Relaxed point defects in Sr3Sc2Cu2Te2O5 (I4/mmm)

Each is one defect in a periodic cell, named by the atoms that it adds and removes. Nearby atoms may have rearranged, and its site needn't be the most stable one. Unless it was free, the lattice is the bulk crystal's, which may come from another functional.

Sr in place of one O atom (Cu18O44Sc18Sr28Te18, charge +3, atomic moments summing to 0.4 μB), loosely relaxed in r2SCAN:
126
Lattice="12.4669 0 0 0 12.4669 0 6.2334 6.2334 14.0274" pbc="T T T"
O 3.815 0.057 -0.001
Sr 10.83 0.581 0.001
Sr 1.969 2.061 0.001
Sr 6.398 2.213 -0.001
O 4.407 4.036 0.001
O 8.12 4.434 0
O 12.371 4.543 0.002
Sr 6.081 6.211 0
Sr 2.036 6.341 0.003
O 0.102 8.217 -0.001
O 4.176 8.308 -0.001
Sr 10.103 9.924 0.006
O 8.56 12.069 -0.001
O 12.275 1.977 1.711
O 8.379 2.081 1.926
Sc 4.148 12.493 1.94
Sc 4.164 4.103 1.954
Sc 12.503 4.22 1.972
Sc 8.209 4.272 2.033
Sc 8.223 8.245 2.012
Sc 4.164 8.279 1.979
O 10.384 8.278 2.018
Sc 12.532 8.328 2.004
Sc 8.3 12.377 1.953
O 2.064 4.052 2.149
O 4.135 10.393 2.134
O 6.245 12.448 2.062
O 10.363 4.256 2.194
O 4.146 6.187 2.152
O 2.11 8.285 2.223
O 4.186 2.06 2.344
O 6.219 4.125 2.326
O 12.516 6.248 2.294
O 6.195 8.289 2.274
O 8.28 10.316 2.27
O 12.533 10.368 2.349
O 10.417 12.338 2.289
Sc 12.571 12.377 2.342
O 8.245 6.25 2.42
O 2.086 12.519 2.393
Sr 10.329 2.087 3.588
Sr 6.23 2.047 3.729
Sr 2.114 6.208 3.732
Sr 10.388 6.251 3.744
Sr 6.204 10.371 3.712
Sr 2.208 2.096 3.846
Sr 6.17 6.216 3.813
Sr 2.169 10.34 3.79
Sr 10.349 10.308 3.752
Te 12.459 4.124 5.294
Te 8.286 12.449 5.33
Te 8.313 4.105 5.382
Te 4.152 8.282 5.437
Te 8.283 8.278 5.433
Te 12.487 8.287 5.374
Te 12.452 12.487 5.379
Te 4.157 4.157 5.493
Te 4.203 12.425 5.458
Cu 10.412 4.133 6.946
Cu 10.316 12.505 6.947
Cu 14.448 4.174 7.011
Cu 8.366 6.169 7.017
Cu 12.551 6.205 6.971
Cu 10.399 8.275 6.982
Cu 6.208 8.392 7.046
Cu 12.557 10.332 6.985
Cu 8.265 10.391 6.994
Cu 14.536 12.453 7.011
Cu 4.201 14.496 7.048
Cu 8.345 14.481 6.986
Cu 12.464 14.602 6.983
Cu 6.284 4.136 7.053
Cu 4.151 6.246 7.091
Cu 14.532 8.285 7.052
Cu 4.226 10.336 7.067
Cu 6.296 12.445 7.072
Te 10.416 10.404 8.529
Te 10.463 6.196 8.582
Te 14.581 10.37 8.645
Te 10.409 14.538 8.598
Te 14.537 14.545 8.598
Te 14.554 6.223 8.689
Te 6.264 6.268 8.658
Te 6.256 10.367 8.735
Te 6.276 14.541 8.653
Sr 8.463 8.34 10.177
Sr 12.419 12.46 10.214
Sr 8.417 16.582 10.235
Sr 12.481 8.29 10.3
Sr 8.364 12.454 10.296
Sr 16.64 12.494 10.282
Sr 12.452 16.614 10.314
Sr 16.601 16.552 10.277
Sr 16.582 8.325 10.438
O 8.33 6.3 11.636
O 14.493 12.49 11.608
O 16.66 6.111 11.737
Sc 6.347 6.153 11.69
O 10.435 8.301 11.685
O 12.463 10.371 11.7
O 6.295 12.486 11.737
O 6.316 16.608 11.68
O 16.606 10.495 11.833
O 8.352 14.528 11.807
O 12.438 14.531 11.754
O 14.523 16.556 11.751
O 8.307 10.289 11.883
O 10.387 12.428 11.873
O 10.375 16.632 11.896
O 12.488 6.221 11.964
Sc 14.452 10.513 11.994
Sc 10.406 14.518 12.047
Sc 14.467 14.487 12.009
O 16.628 14.52 12.008
Sc 6.308 14.567 12.022
Sc 14.541 6.148 12.073
Sc 10.391 6.267 12.086
O 14.623 8.319 12.094
Sc 10.407 10.344 12.074
Sc 6.278 10.456 12.059
O 6.049 8.215 12.327
Sr 16.466 9.469 14.025
Sr 16.844 12.755 14.019
O 14.406 14.53 14.024
Sr 8.558 16.532 14.023
Sr 12.48 16.544 14.023

Sr in place of one O atom (Cu18O44Sc18Sr28Te18, charge +1, atomic moments summing to 0.7 μB), loosely relaxed in r2SCAN:
126
Lattice="12.4669 0 0 0 12.4669 0 6.2334 6.2334 14.0274" pbc="T T T"
Sr 2.053 1.946 0.006
O 4.48 4.11 0.001
O 7.974 4.448 -0.001
O 12.266 4.486 0.001
Sr 2.026 6.296 0.009
O 0.116 8.2 0.001
O 4.208 8.297 0.001
Sr 10.155 10.016 0.009
Sr 2.311 10.338 0.002
O 8.588 12.126 -0.001
O 3.91 12.463 0
O 12.436 2.01 1.916
Sc 8.343 12.417 1.945
O 8.318 2.112 1.966
Sc 4.164 4.13 1.954
Sc 12.468 4.179 1.951
Sc 4.173 8.285 1.981
Sc 8.238 8.263 2.003
O 10.386 8.277 2.007
Sc 12.533 8.312 2.005
Sc 4.171 12.457 1.956
O 2.072 4.124 2.092
Sc 8.164 4.28 2.059
O 6.26 12.439 2.078
O 4.164 2.058 2.249
O 10.339 4.23 2.209
O 4.159 6.202 2.174
O 2.116 8.275 2.226
O 4.161 10.374 2.164
Sc 12.59 12.297 2.174
O 12.493 6.241 2.288
O 6.208 8.293 2.299
O 8.299 10.335 2.251
O 10.431 12.366 2.29
O 6.19 4.136 2.411
O 8.245 6.263 2.424
O 2.126 12.442 2.366
O 12.524 10.304 2.465
Sr 10.373 2.07 3.579
Sr 6.223 2.036 3.716
Sr 2.112 2.069 3.714
Sr 2.094 6.201 3.717
Sr 10.389 6.233 3.733
Sr 10.372 10.325 3.75
Sr 6.23 10.374 3.712
Sr 6.169 6.233 3.833
Sr 2.155 10.332 3.807
Te 12.457 4.106 5.331
Te 8.313 12.447 5.326
Te 4.12 4.128 5.438
Te 8.317 4.1 5.386
Te 4.152 8.284 5.439
Te 8.309 8.292 5.414
Te 12.467 8.256 5.41
Te 4.191 12.428 5.423
Te 12.461 12.454 5.406
Cu 6.247 4.153 7.02
Cu 10.397 4.164 6.981
Cu 14.474 4.192 7.022
Cu 8.371 6.185 7.004
Cu 12.549 6.167 7.004
Cu 10.382 8.301 7.013
Cu 14.532 8.3 7.047
Cu 6.232 8.38 7.035
Cu 12.484 10.322 7.015
Cu 8.261 10.388 6.993
Cu 6.292 12.418 7.021
Cu 10.352 12.462 6.976
Cu 14.54 12.459 7.013
Cu 4.182 14.496 7.014
Cu 8.35 14.469 6.982
Cu 12.462 14.536 6.999
Cu 4.166 6.205 7.054
Cu 4.201 10.348 7.061
Te 10.452 6.227 8.612
Te 6.266 6.267 8.613
Te 10.364 10.383 8.598
Te 14.56 10.37 8.644
Te 6.26 14.515 8.608
Te 10.398 14.537 8.604
Te 14.553 14.556 8.607
Te 14.575 6.245 8.689
Te 6.244 10.374 8.713
Sr 12.417 12.481 10.195
Sr 8.399 16.585 10.22
Sr 8.358 8.319 10.314
Sr 12.471 8.287 10.311
Sr 8.341 12.454 10.317
Sr 16.636 12.486 10.292
Sr 12.476 16.625 10.314
Sr 16.62 16.576 10.274
Sr 16.623 8.315 10.45
O 12.431 10.382 11.622
O 14.49 12.507 11.61
O 6.3 16.547 11.556
O 16.672 6.143 11.733
O 8.37 6.225 11.662
O 6.265 12.486 11.745
O 12.451 14.539 11.733
Sc 6.368 6.074 11.849
O 10.41 8.302 11.78
O 16.58 10.477 11.821
O 8.358 14.523 11.804
O 14.539 16.578 11.77
O 8.313 10.369 11.936
O 10.405 12.446 11.853
O 10.406 16.618 11.867
O 12.503 6.221 11.958
Sc 14.409 10.522 11.964
Sc 10.414 14.53 12.049
Sc 14.482 14.509 12.018
O 16.629 14.523 12.02
Sc 6.31 14.558 12.024
Sc 10.413 6.235 12.072
Sc 14.585 6.19 12.08
O 6.21 8.252 12.112
O 14.563 8.352 12.059
Sc 6.244 10.42 12.079
Sc 10.403 10.372 12.076
Sr 17.18 6.947 14.025
Sr 12.535 8.436 14.017
Sr 16.24 9.469 14.026
Sr 12.321 12.493 14.019
Sr 16.859 12.766 14.015
O 14.393 14.549 14.025
Sr 12.527 16.608 14.019

Sr in place of one O atom (Cu18O44Sc18Sr28Te18, charge -1, atomic moments summing to 0.5 μB), loosely relaxed in r2SCAN:
126
Lattice="12.4669 0 0 0 12.4669 0 6.2334 6.2334 14.0274" pbc="T T T"
O 4.321 4.272 0.001
O 0.177 8.438 0.032
O 4.321 12.362 0
O 0.226 4.278 0.122
Sr 10.4 5.875 0.062
Sr 1.931 6.384 0.064
O 0.071 12.083 0.105
Sr 11.652 2.005 0.639
Sc 8.349 4.161 1.909
Sc 8.399 8.325 1.91
Sc 8.349 12.462 1.907
O 4.272 2.087 2.034
O 8.357 2.079 2.046
Sc 4.305 4.253 2.01
Sc 4.259 8.301 1.967
Sc 12.521 8.347 2.005
Sc 4.245 12.395 1.985
O 8.467 6.239 2.146
Sc 12.687 12.305 2.147
O 10.52 4.102 2.152
Sc 12.662 4.253 2.192
O 2.187 8.279 2.23
O 10.463 8.327 2.246
O 4.31 10.344 2.247
O 8.447 10.398 2.179
O 10.526 12.51 2.182
O 2.264 4.199 2.294
O 4.304 6.264 2.345
O 12.581 6.301 2.252
O 6.346 8.291 2.266
O 6.315 12.457 2.308
O 6.339 4.181 2.353
O 2.255 12.345 2.428
O 12.597 10.314 2.491
Sr 2.266 2.051 3.74
Sr 6.341 2.071 3.678
Sr 6.388 6.265 3.739
Sr 10.481 6.258 3.709
Sr 6.366 10.365 3.697
Sr 10.466 10.39 3.739
Sr 10.416 2.055 3.79
Sr 2.229 6.286 3.784
Sr 2.247 10.297 3.813
Te 12.599 4.127 5.329
Te 4.329 4.142 5.418
Te 8.442 4.172 5.407
Te 8.456 8.33 5.435
Te 4.332 12.432 5.417
Te 8.412 12.464 5.406
Te 12.599 12.458 5.382
Te 4.34 8.286 5.464
Te 12.604 8.282 5.49
Cu 10.599 4.163 6.978
Cu 14.697 4.171 6.976
Cu 12.292 6.136 7.025
Cu 4.015 6.197 7.039
Cu 8.167 6.252 7.023
Cu 4.052 10.353 7.029
Cu 8.116 10.415 7.035
Cu 12.284 10.425 7.027
Cu 10.556 12.454 6.996
Cu 14.726 12.457 6.998
Cu 4.046 14.509 6.988
Cu 8.149 14.542 6.997
Cu 12.33 14.514 6.954
Cu 6.427 4.192 7.053
Cu 6.455 8.332 7.101
Cu 10.557 8.3 7.069
Cu 14.756 8.292 7.072
Cu 6.393 12.426 7.074
Te 14.44 6.216 8.637
Te 10.226 10.399 8.64
Te 14.454 10.407 8.618
Te 6.136 14.539 8.635
Te 10.262 14.553 8.574
Te 14.46 14.559 8.582
Te 10.237 6.22 8.653
Te 6.133 6.251 8.672
Te 6.126 10.382 8.727
Sr 12.312 8.317 10.209
Sr 12.377 12.531 10.196
Sr 12.353 16.58 10.228
Sr 16.569 8.304 10.335
Sr 8.22 16.603 10.316
Sr 16.567 16.63 10.303
Sr 8.229 8.307 10.436
Sr 8.208 12.486 10.363
Sr 16.57 12.481 10.358
O 12.337 6.204 11.641
O 14.333 8.324 11.555
O 12.359 10.441 11.592
O 10.324 12.499 11.687
O 14.458 12.513 11.726
O 12.41 14.554 11.734
O 6.149 16.618 11.747
O 14.454 16.604 11.711
O 8.255 6.179 11.824
O 8.256 14.547 11.839
O 16.57 14.573 11.776
O 10.303 16.595 11.824
Sc 14.37 6.171 11.872
O 16.517 6.265 11.9
O 8.28 10.398 11.869
O 16.52 10.361 11.913
Sc 14.375 10.473 11.884
O 6.138 12.481 11.922
O 10.339 8.327 11.987
Sc 10.377 10.492 12.024
Sc 10.358 14.533 12.049
Sc 14.504 14.561 12.019
Sc 10.319 6.191 12.053
O 6.219 8.293 12.066
Sc 6.153 14.573 12.104
Sc 6.193 6.199 12.17
Sc 6.189 10.391 12.177
Sr 15.445 8.322 13.561
O 14.326 10.524 13.94
O 14.316 18.582 13.933
Sr 12.114 8.257 14.006
Sr 8.628 8.738 14.022
Sr 12.56 12.553 13.994
O 10.473 14.447 14.021
O 14.368 14.587 13.986
Sr 8.256 16.595 13.951
Sr 12.492 16.628 13.954
Sr 16.568 16.907 14.012

Sr in place of one O atom (Cu18O44Sc18Sr28Te18, charge -3, atomic moments summing to 0.8 μB), relaxed in r2SCAN:
126
Lattice="12.4669 0 0 0 12.4669 0 6.2334 6.2334 14.0274" pbc="T T T"
Sr 1.939 2.027 0.026
O 12.385 4.262 0.011
O 8.244 4.469 0.002
Sr 6.344 10.454 0.008
Sr 10.184 2.836 0.078
O 2.166 12.477 1.819
Sc 4.19 4.198 1.946
Sc 4.179 8.286 1.94
Sc 4.242 12.462 1.903
Sc 12.509 4.192 2.007
Sc 8.238 4.272 2.011
Sc 8.253 8.231 1.997
Sc 12.521 8.308 2.001
Sc 8.269 12.482 2.003
Sc 12.519 12.482 1.987
O 4.207 2.101 2.131
O 8.307 2.161 2.07
O 2.113 4.206 2.136
O 10.393 8.269 2.111
O 8.306 10.333 2.069
O 10.383 4.237 2.156
O 2.116 8.299 2.2
O 4.218 10.376 2.181
O 12.536 2.165 2.308
O 6.22 4.203 2.313
O 12.491 6.255 2.306
O 6.223 8.293 2.279
O 12.554 10.337 2.333
O 4.147 6.245 2.372
O 10.368 12.488 2.408
O 8.296 6.253 2.484
O 6.251 12.477 2.453
Sr 2.14 2.097 3.635
Sr 6.254 2.099 3.726
Sr 10.408 2.111 3.684
Sr 2.09 6.255 3.747
Sr 2.15 10.396 3.663
Sr 6.253 10.386 3.736
Sr 10.416 10.392 3.669
Sr 6.188 6.256 3.804
Sr 10.424 6.253 3.751
Te 12.63 12.49 5.132
Te 4.131 4.139 5.381
Te 12.458 4.135 5.448
Te 8.295 4.169 5.377
Te 4.159 8.334 5.435
Te 8.326 8.342 5.367
Te 4.187 12.484 5.397
Te 8.457 12.471 5.45
Te 12.462 8.403 5.455
Cu 6.177 4.13 7.037
Cu 10.332 4.142 7.017
Cu 14.543 4.161 7.023
Cu 4.19 6.193 7.036
Cu 8.361 6.266 7.003
Cu 12.538 6.271 7.01
Cu 6.262 8.289 7.038
Cu 10.352 8.273 7.027
Cu 14.539 8.264 7.029
Cu 4.147 10.44 7.023
Cu 8.263 10.363 7.014
Cu 6.344 12.437 6.989
Cu 14.51 12.442 7.018
Cu 12.457 14.298 7.048
Cu 4.159 14.545 7.019
Cu 8.26 14.599 6.989
Cu 12.447 10.676 7.051
Cu 10.696 12.445 7.163
Te 6.279 6.215 8.617
Te 10.401 6.213 8.645
Te 14.542 10.349 8.635
Te 6.215 10.375 8.65
Te 6.223 14.513 8.645
Te 14.546 14.549 8.632
Te 14.577 6.221 8.669
Te 10.303 10.3 8.705
Te 10.316 14.579 8.667
Sr 12.405 12.448 10.14
Sr 12.454 8.326 10.298
Sr 8.319 12.44 10.294
Sr 16.623 12.449 10.294
Sr 12.455 16.574 10.293
Sr 8.354 8.265 10.361
Sr 16.613 8.319 10.362
Sr 8.335 16.636 10.361
Sr 16.633 16.595 10.358
O 12.46 6.214 11.555
O 16.583 6.214 11.605
O 6.293 8.359 11.584
O 14.506 12.46 11.572
O 10.37 12.454 11.682
O 6.293 16.558 11.668
O 12.448 10.421 11.756
O 6.231 12.449 11.759
O 12.445 14.491 11.761
O 10.435 8.305 11.912
O 16.601 10.427 11.917
O 8.327 14.506 11.855
O 16.613 14.478 11.915
O 14.525 16.547 11.943
O 10.416 16.597 11.864
Sc 14.478 6.22 11.995
O 14.507 8.366 11.955
Sc 6.256 10.371 12.041
O 8.322 10.394 11.954
Sc 14.477 10.466 12.024
Sc 6.277 14.523 12.016
Sc 14.477 14.451 12.014
O 8.366 6.233 12.08
Sc 10.463 6.209 12.11
Sc 6.257 6.255 12.051
Sc 10.401 10.394 12.061
Sc 10.392 14.515 12.058
Sr 12.425 12.472 13.906
O 14.114 6.23 14.011
Sr 16.675 6.262 14.022
Sr 12.545 8.222 14.003
O 10.5 10.694 14.022
Sr 8.436 12.415 13.989
Sr 16.804 12.472 14.005
O 10.464 14.237 14.018
O 14.482 14.265 14.022
O 18.677 14.494 14.024
Sr 16.465 15.902 14.017
Sr 8.075 16.681 14.021
O 10.913 18.674 14.019

Sr in place of one Te atom (Cu18O45Sc18Sr28Te17, charge +2), relaxed in r2SCAN:
126
Lattice="12.4669 0 0 0 12.4669 0 6.2334 6.2334 14.0274" pbc="T T T"
O 12.398 4.003 0.009
O 4.11 4.072 0.035
O 3.991 12.417 0.008
Sr 2.161 2.135 0.066
Sr 6.159 2.117 0.145
Sr 2.128 6.159 0.14
Sr 6.263 6.178 0.051
Sc 8.275 8.272 1.882
Sc 12.508 8.38 1.898
Sc 8.381 12.507 1.898
Sc 12.468 12.467 1.932
Sc 4.161 4.157 2.004
Sc 8.352 4.178 1.958
Sc 12.467 4.154 1.961
O 12.52 6.276 2.048
O 10.384 8.28 2.019
Sc 4.181 8.351 1.954
O 8.281 10.383 2.024
Sc 4.157 12.465 1.961
O 6.277 12.52 2.049
O 6.25 4.15 2.13
O 4.146 6.251 2.109
O 4.182 2.076 2.182
O 8.339 2.107 2.169
O 2.079 4.18 2.171
O 2.105 8.343 2.18
O 12.489 2.075 2.27
O 10.413 4.216 2.261
O 8.3 6.24 2.279
O 6.235 8.308 2.267
O 4.204 10.417 2.271
O 2.072 12.496 2.268
O 12.484 10.431 2.373
O 10.43 12.49 2.385
Sr 10.292 10.293 3.444
Sr 10.407 6.28 3.646
Sr 6.277 10.41 3.642
Sr 2.069 2.07 3.749
Sr 6.271 2.075 3.681
Sr 10.445 2.166 3.686
Sr 6.231 6.236 3.695
Sr 2.072 6.273 3.676
Sr 2.16 10.449 3.687
Te 12.426 8.53 5.224
Te 8.523 12.432 5.222
Te 4.155 4.162 5.325
Te 8.287 4.174 5.338
Te 4.168 8.29 5.335
Te 8.303 8.306 5.343
Te 12.455 4.359 5.461
Te 4.36 12.456 5.464
Sr 11.806 11.809 6.405
Cu 14.57 12.871 6.599
Cu 12.873 14.57 6.6
Cu 6.208 4.129 6.989
Cu 10.269 4.16 6.998
Cu 14.627 4.159 7.019
Cu 4.137 6.213 6.987
Cu 8.358 6.232 6.992
Cu 12.461 6.618 7.033
Cu 10.295 8.231 6.971
Cu 14.691 8.294 7.021
Cu 6.221 8.355 6.988
Cu 4.159 10.272 6.996
Cu 8.215 10.3 6.964
Cu 6.617 12.462 7.038
Cu 4.16 14.63 7.017
Cu 8.293 14.691 7.02
Cu 12.459 9.146 7.677
Cu 9.145 12.459 7.676
Te 14.441 10.551 8.437
Te 10.552 14.444 8.439
Te 6.248 6.246 8.558
Te 10.409 6.222 8.641
Te 14.523 6.261 8.617
Te 6.218 10.406 8.645
Te 6.26 14.521 8.621
Te 10.28 10.285 8.741
Te 14.579 14.58 8.674
Sr 16.628 16.629 10.243
Sr 16.608 8.326 10.255
Sr 16.633 12.486 10.331
Sr 8.325 16.611 10.254
Sr 12.487 16.635 10.327
Sr 8.273 8.273 10.372
Sr 12.456 12.458 10.397
Sr 12.484 8.274 10.532
Sr 8.276 12.48 10.534
O 16.632 6.217 11.672
O 16.627 10.401 11.744
O 14.553 12.462 11.698
O 12.46 14.562 11.707
O 6.209 16.632 11.68
O 10.394 16.63 11.728
O 8.296 6.194 11.779
O 6.186 8.297 11.78
O 14.592 8.333 11.825
O 8.334 14.595 11.811
O 10.371 8.293 11.871
O 8.296 10.369 11.885
O 12.467 10.386 11.89
O 10.381 12.466 11.908
O 16.623 14.558 11.907
O 14.56 16.621 11.905
Sc 6.23 6.223 12.006
O 12.486 6.219 11.966
O 6.222 12.483 11.964
Sc 14.528 14.523 12.03
Sc 10.367 6.215 12.084
Sc 14.592 6.245 12.073
Sc 6.217 10.365 12.086
Sc 10.377 10.371 12.108
Sc 14.57 10.413 12.067
Sc 6.248 14.59 12.07
Sc 10.417 14.567 12.062
Sr 16.661 16.652 13.797
Sr 16.676 8.284 13.907
Sr 8.376 16.591 13.916
O 14.901 6.308 14.002
O 14.645 10.567 14.023
Sr 16.621 12.461 14.015
O 14.32 14.339 13.977
O 10.481 14.734 14.017
O 6.334 14.882 14
Sr 12.504 16.583 14.003
O 18.561 18.638 13.994

Sr in place of one Te atom (Cu18O45Sc18Sr28Te17, charge +4), relaxed in r2SCAN:
126
Lattice="12.4669 0 0 0 12.4669 0 6.2334 6.2334 14.0274" pbc="T T T"
Sr 6.227 2.116 0.085
Sr 2.115 6.226 0.083
Sr 6.243 6.226 0.118
Sr 10.36 6.219 0.068
Sr 6.235 10.349 0.065
Sc 12.472 4.11 1.916
Sc 4.164 4.163 1.945
Sc 8.309 4.169 1.934
Sc 4.169 8.308 1.934
Sc 8.304 8.302 1.925
Sc 12.473 8.363 1.905
Sc 4.111 12.471 1.915
Sc 8.364 12.471 1.905
Sc 12.474 12.474 1.927
O 12.477 6.238 1.986
O 6.239 12.474 1.983
O 8.29 2.086 2.138
O 2.086 8.292 2.145
O 10.388 8.284 2.134
O 8.285 10.387 2.137
O 4.187 2.082 2.166
O 2.083 4.185 2.163
O 6.236 4.164 2.193
O 10.391 4.193 2.153
O 4.163 6.237 2.185
O 8.302 6.237 2.209
O 6.235 8.304 2.202
O 4.19 10.392 2.156
O 12.474 2.051 2.403
O 12.474 10.428 2.384
O 2.05 12.476 2.403
O 10.428 12.475 2.39
Sr 2.144 2.145 3.623
Sr 6.243 2.093 3.638
Sr 10.334 2.154 3.6
Sr 2.092 6.243 3.638
Sr 10.377 6.244 3.632
Sr 2.152 10.335 3.6
Sr 10.327 10.326 3.578
Sr 6.243 10.378 3.631
Sr 6.233 6.234 3.712
Te 12.468 8.359 5.226
Te 8.359 12.468 5.226
Te 12.455 4.194 5.259
Te 4.194 12.461 5.258
Te 4.17 4.172 5.367
Te 8.295 4.17 5.365
Te 4.168 8.297 5.364
Te 8.3 8.3 5.354
Sr 12.405 12.407 6.809
Cu 10.332 4.32 6.935
Cu 14.566 4.319 6.913
Cu 10.348 8.133 6.91
Cu 14.582 8.138 6.929
Cu 4.322 10.34 6.928
Cu 8.132 10.349 6.909
Cu 4.318 14.571 6.917
Cu 8.139 14.582 6.93
Cu 6.235 4.08 7.018
Cu 4.081 6.237 7.018
Cu 8.356 6.243 7.013
Cu 12.457 6.334 6.987
Cu 6.242 8.356 7.011
Cu 6.333 12.456 6.985
Cu 15.463 12.452 7.418
Cu 12.45 15.465 7.419
Cu 12.457 9.378 7.484
Cu 9.377 12.458 7.483
Te 6.226 6.226 8.545
Te 14.536 14.537 8.533
Te 10.368 10.368 8.565
Te 14.543 10.369 8.554
Te 10.37 14.542 8.557
Te 10.422 6.232 8.661
Te 14.498 6.224 8.663
Te 6.233 10.421 8.661
Te 6.225 14.496 8.664
Sr 8.296 8.296 10.273
Sr 16.632 8.297 10.268
Sr 8.296 16.633 10.267
Sr 16.632 16.631 10.263
Sr 12.468 8.264 10.473
Sr 8.266 12.465 10.472
Sr 12.462 12.46 10.457
Sr 16.664 12.467 10.45
Sr 12.468 16.663 10.45
O 8.296 6.231 11.711
O 16.636 6.232 11.705
O 6.228 8.296 11.711
O 14.56 12.466 11.736
O 12.466 14.561 11.739
O 6.23 16.635 11.708
O 10.359 8.308 11.823
O 14.574 8.312 11.832
O 8.31 10.359 11.828
O 12.466 10.369 11.765
O 16.623 10.365 11.821
O 10.37 12.464 11.77
O 8.313 14.575 11.824
O 16.621 14.572 11.823
O 10.362 16.623 11.817
O 14.571 16.619 11.82
Sc 6.234 6.231 11.989
O 12.468 6.231 12.006
O 6.231 12.466 12.004
Sc 14.538 14.536 12.049
Sc 10.348 6.232 12.082
Sc 14.585 6.231 12.08
Sc 6.233 10.347 12.082
Sc 10.391 10.389 12.062
Sc 14.543 10.395 12.056
Sc 10.397 14.541 12.052
Sc 6.234 14.583 12.078
Sr 8.323 8.32 13.868
Sr 16.631 8.297 13.857
Sr 8.333 16.598 13.862
Sr 16.627 16.62 13.852
O 6.22 6.248 13.989
O 10.059 6.238 14.015
O 14.889 6.229 14.009
O 6.236 10.064 14.015
O 10.433 10.424 14.015
O 14.492 10.484 14.007
O 10.453 14.518 14.004
O 14.464 14.471 13.999
O 6.243 14.88 14.008

Sr in place of one Te atom (Cu18O45Sc18Sr28Te17, charge -2), loosely relaxed in r2SCAN:
126
Lattice="12.4669 0 0 0 12.4669 0 6.2334 6.2334 14.0274" pbc="T T T"
O 8.295 0.247 0.002
O 8.336 4.108 0.013
O 4.281 4.25 0.022
O 12.224 4.37 0.003
O 8.134 8.142 0.004
Sr 10.364 10.59 0.143
Sr 10.385 2.074 0.16
Sr 2.113 2.163 0.155
O 2.164 12.399 1.568
O 12.534 10.3 1.688
Sc 4.269 12.485 1.845
Sc 4.256 8.216 1.921
Sc 12.431 8.216 1.854
Sc 12.525 12.456 1.909
Sc 8.343 4.133 2.015
Sc 4.203 4.173 1.987
Sc 12.429 4.2 1.961
O 2.115 8.182 2
Sc 8.316 8.279 1.96
O 4.297 10.361 2.032
Sc 8.295 12.518 1.981
O 12.544 2.095 2.063
O 2.078 4.183 2.085
O 8.307 10.399 2.079
O 4.105 2.07 2.151
O 10.396 8.336 2.2
O 10.381 12.423 2.195
O 8.383 2.078 2.341
O 6.267 4.096 2.281
O 10.407 4.09 2.323
O 8.38 6.206 2.277
O 4.208 6.205 2.355
O 12.461 6.211 2.418
O 6.278 8.292 2.355
O 6.272 12.5 2.414
Sr 2.172 10.298 3.167
Sr 2.028 2.1 3.729
Sr 2.083 6.217 3.721
Sr 6.294 6.21 3.741
Sr 6.291 10.403 3.721
Sr 10.418 10.453 3.728
Sr 10.538 1.952 3.811
Sr 6.273 2.07 3.778
Sr 10.416 6.228 3.77
Te 4.164 8.368 5.333
Te 4.116 12.482 5.35
Te 8.364 4.141 5.409
Te 4.197 4.168 5.399
Te 8.358 8.313 5.409
Te 12.507 8.419 5.379
Te 12.487 4.131 5.508
Sr 13.483 11.517 5.537
Te 8.41 12.46 5.519
Cu 12.88 14.148 6.647
Cu 10.987 12.488 6.741
Cu 6.338 4.169 7.028
Cu 14.628 4.17 7.017
Cu 8.238 6.222 7.014
Cu 4.063 6.299 6.978
Cu 12.292 6.287 7.019
Cu 10.405 8.196 7.047
Cu 6.26 8.35 6.996
Cu 14.646 8.414 7.019
Cu 4.01 10.413 7.017
Cu 8.157 10.353 7.022
Cu 6.252 12.54 7.019
Cu 4.222 14.634 7.038
Cu 10.381 4.172 7.092
Cu 8.29 14.576 7.067
Cu 11.816 10.268 7.249
Cu 14.939 12.883 7.38
Te 14.358 10.517 8.539
Te 6.166 6.26 8.637
Te 14.461 6.306 8.572
Te 6.102 10.407 8.615
Te 10.266 6.226 8.722
Te 6.218 14.601 8.693
Te 10.354 14.551 8.668
Te 10.036 10.266 8.911
Te 14.58 14.792 8.86
Sr 12.382 12.497 10.168
Sr 12.39 8.357 10.274
Sr 16.527 8.363 10.283
Sr 8.266 12.511 10.301
Sr 16.55 12.499 10.287
Sr 12.4 16.642 10.305
Sr 8.275 16.622 10.379
Sr 16.614 16.656 10.421
Sr 8.213 8.264 10.498
O 12.456 6.266 11.596
O 6.19 12.461 11.599
O 16.532 6.272 11.669
O 14.456 8.359 11.711
O 16.55 10.451 11.731
O 12.436 14.554 11.731
O 6.124 8.359 11.804
O 12.427 10.423 11.826
O 10.344 12.473 11.771
O 14.464 12.472 11.81
O 16.579 14.516 11.888
O 8.273 6.227 12.049
O 10.358 8.317 11.965
O 8.24 10.4 12.035
Sc 14.51 10.4 12.042
O 8.275 14.56 11.973
O 6.199 16.614 11.977
O 10.349 16.634 11.956
O 14.491 16.662 12.001
Sc 6.109 6.299 12.078
Sc 10.451 6.259 12.112
Sc 14.485 6.292 12.055
Sc 6.148 10.436 12.07
Sc 10.341 10.41 12.066
Sc 6.166 14.473 12.096
Sc 10.382 14.53 12.052
Sc 14.502 14.565 12.058
Sr 12.475 12.455 13.79
Sr 8.153 16.737 13.814
O 10.992 6.289 13.995
O 18.255 6.35 13.963
Sr 12.46 8.424 13.951
Sr 8.289 12.464 14.003
Sr 16.518 12.458 13.96
O 18.605 13.986 13.992
O 10.682 14.327 14.005
Sr 12.439 16.515 14.023
